Relaxed structures: LaScO3/BaZr0.5Sn0.5O3 on LaScO3(001)

Each layer is strained to the substrate's lattice, and an alloy is one ordered cell. In a superlattice, the layers' middles were held while the interfaces relaxed.

Bulk BaZr0.5Sn0.5O3, strained in its (001) plane, started from a⁻a⁻c⁺ tilts (BaZr0.5Sn0.5O3), relaxed in r2SCAN:
{"group": "P2_1/c", "cell": {"a": 5.733, "b": 5.733, "c": 10.237, "beta": 124.06}, "sites": [["Ba", "4e", 0.25, 0, 0.75], ["O", "4e", 0.2507, 0.5, 0.7508], ["O", "4e", 0.2509, 0.7471, 0], ["O", "4e", 0.2529, 0.2491, 0.5001], ["Sn", "2d", 0.5, 0, 0.5], ["Zr", "2a", 0, 0, 0]]}

Bulk BaZr0.5Sn0.5O3, strained in its (001) plane, started from a⁻a⁻c⁻ tilts (BaZr0.5Sn0.5O3), relaxed in r2SCAN:
{"group": "I4/m", "cell": {"a": 5.733, "c": 8.491}, "sites": [["Ba", "4d", 0, 0.5, 0.25], ["O", "4e", 0, 0, 0.2508], ["O", "8h", 0.2307, 0.7344, 0.5], ["Sn", "2b", 0, 0, 0.5], ["Zr", "2a", 0, 0, 0]]}

A superlattice of the two layers (11 Ba, 13 La, 72 O, 13 Sc, 5 Sn and 6 Zr atoms), relaxed in r2SCAN:
120
Lattice="5.733 0 0 0 5.733 0 -0.0001 -0.0003 49.6664" pbc="T T T"
Zr 5.69 0.03 0.024
Sc 2.907 2.904 0.007
O 4.011 1.149 0.135
O 4.609 4.013 0.129
O 0.134 0.011 2.128
O 2.735 2.885 2.135
Ba 5.725 2.851 2.165
Ba 2.878 5.711 2.166
O 4.392 1.49 4.202
Zr 2.854 2.859 4.237
O 4.239 4.382 4.202
O 1.515 1.322 4.312
O 1.332 4.215 4.315
Sn 0.009 5.726 4.263
O 2.893 2.865 6.384
Ba 5.731 2.86 6.375
Ba 2.868 5.726 6.375
O 5.702 5.732 6.37
Zr 0 0 8.491
O 4.189 1.344 8.491
O 1.344 1.544 8.491
Sn 2.866 2.866 8.491
O 4.389 4.189 8.491
O 1.544 4.389 8.49
O 0 0 10.62
Ba 2.866 0 10.613
Ba 0 2.866 10.613
O 2.866 2.866 10.607
Sn 0 0 12.736
O 1.523 1.322 12.736
O 4.411 1.523 12.736
Zr 2.866 2.866 12.736
O 1.322 4.21 12.736
O 4.21 4.41 12.736
O 0 0 14.852
Ba 2.866 0 14.859
Ba 0 2.866 14.859
O 2.867 2.866 14.865
O 1.536 4.392 16.949
Zr 0.001 0.003 16.976
O 4.192 1.355 16.999
O 1.338 1.546 16.962
Sn 2.857 2.871 16.978
O 4.377 4.2 17
Ba 2.86 0.015 19.099
O 2.793 2.87 19.09
Ba 5.724 2.882 19.067
O 0.055 5.718 19.119
O 4.488 1.617 21.072
Sn 5.708 0.006 21.233
Zr 2.871 2.878 21.229
O 4.058 4.541 21.217
O 1.236 4.142 21.304
O 1.627 1.192 21.403
O 5.391 0.022 23.294
O 3.058 2.686 23.287
La 2.935 0.156 23.41
Ba 0.01 2.897 23.367
O 1.831 4.641 25.017
O 1.224 1.658 25.229
Sc 2.855 2.847 25.407
Sc 0.077 5.693 25.397
O 4.062 1.137 25.647
O 4.587 4.022 25.76
O 0.542 0.104 27.421
La 5.72 2.62 27.399
O 2.344 3.073 27.416
La 2.934 5.511 27.363
O 4.061 1.175 28.972
O 4.57 4.028 29.016
Sc 2.889 2.871 29.431
Sc 0.003 5.72 29.429
O 1.191 1.689 29.827
O 1.691 4.55 29.868
La 2.813 0.226 31.447
La 0.065 3.093 31.439
O 3.438 2.682 31.451
O 5.169 5.559 31.452
O 1.182 1.691 33.048
O 1.684 4.557 33.048
Sc 0 0 33.471
Sc 2.866 2.866 33.471
O 4.049 1.175 33.895
O 4.551 4.041 33.895
O 0.564 0.175 35.496
La 5.678 2.637 35.496
O 2.303 3.041 35.496
La 2.922 5.503 35.496
O 4.049 1.175 37.096
O 4.551 4.041 37.096
Sc 0 0 37.52
Sc 2.866 2.866 37.52
O 1.182 1.691 37.944
O 1.684 4.557 37.944
La 2.811 0.229 39.545
O 3.43 2.691 39.545
La 0.055 3.096 39.545
O 5.169 5.558 39.545
O 1.184 1.693 41.143
O 1.682 4.559 41.141
Sc 0 0.004 41.56
Sc 2.866 2.87 41.563
O 4.053 1.183 41.992
O 4.548 4.05 41.993
O 0.567 0.181 43.58
La 5.678 2.642 43.586
O 2.301 3.05 43.581
La 2.925 5.509 43.587
O 4.045 1.172 45.198
O 4.564 4.039 45.206
Sc 0.019 0.004 45.587
Sc 2.853 2.876 45.604
O 1.176 1.7 46.021
O 1.694 4.574 46.02
La 2.831 0.249 47.632
O 3.378 2.715 47.606
La 0.017 3.086 47.629
O 5.237 5.605 47.618
O 1.207 1.662 49.288
O 1.657 4.547 49.29
